Relaxed point defects in PbCd14Te16 (P-42m)

Each is one defect in a periodic cell, named by the atoms that it adds and removes. Nearby atoms may have rearranged, and its site needn't be the most stable one. Unless it was free, the lattice is the bulk crystal's, which may come from another functional.

One interstitial Ag atom (AgCd28Pb2Te32), relaxed in r2SCAN+rVV10 with the lattice free:
63
Lattice="-6.4621 -6.4621 0 -6.4621 6.4621 0 19.3864 0.0001 -26.0725" pbc="T T T"
Pb 6.464 0.001 -25.695
Te 8.482 2.019 -24.6
Te 10.908 4.445 -24.6
Te 11.328 -1.597 -24.535
Te 14.524 1.599 -24.535
Cd 13.045 -3.193 -22.933
Cd 16.119 -0.118 -22.933
Cd 9.733 0.119 -22.933
Cd 12.807 3.194 -22.933
Te 8.059 -1.595 -21.408
Te 4.868 1.596 -21.408
Te 11.325 1.601 -21.149
Te 8.065 4.862 -21.149
Cd 9.695 -3.23 -19.782
Cd 6.464 0.001 -19.703
Cd 9.695 3.232 -19.555
Cd 12.926 0.001 -19.501
Te 8.134 -4.791 -17.997
Te 11.255 -1.67 -17.997
Te 4.88 -1.583 -17.976
Te 8.047 1.584 -17.976
Cd 6.492 -3.213 -16.341
Cd 3.25 0.029 -16.341
Cd 9.678 -0.028 -16.341
Cd 6.435 3.215 -16.341
Te 4.862 -4.859 -14.728
Te 1.604 -1.601 -14.728
Te 8.091 -1.627 -14.655
Te 4.836 1.628 -14.655
Cd 3.233 -3.23 -13.107
Cd 0.002 0.001 -13.045
Cd 6.464 0.001 -13.045
Cd 3.233 3.232 -12.982
Te 1.629 -4.834 -11.434
Te -1.6 -1.601 -11.361
Te 4.836 -1.627 -11.434
Te 1.604 1.603 -11.361
Cd 0.03 -3.247 -9.748
Cd -3.246 0.029 -9.748
Cd 3.25 -0.028 -9.748
Cd -0.027 3.249 -9.748
Te -1.582 -4.878 -8.113
Te 1.672 -1.67 -8.093
Te -4.877 -1.583 -8.113
Te -1.669 1.671 -8.093
Cd 0.002 0.001 -6.588
Cd -3.229 -3.23 -6.534
Cd -6.46 0.001 -6.386
Cd -3.229 3.232 -6.307
Te -1.599 -1.6 -4.94
Te 1.602 1.601 -4.94
Te -4.865 1.596 -4.681
Te -1.594 4.867 -4.681
Cd -6.342 -3.268 -3.156
Cd -3.192 -0.118 -3.156
Cd -9.729 0.119 -3.156
Cd -6.579 3.27 -3.156
Te -1.596 1.598 -1.554
Te -4.863 4.865 -1.554
Te -4.442 -2.017 -1.489
Te -8.478 2.019 -1.489
Pb -6.46 0.001 -0.394
Ag -3.229 3.232 -0.008
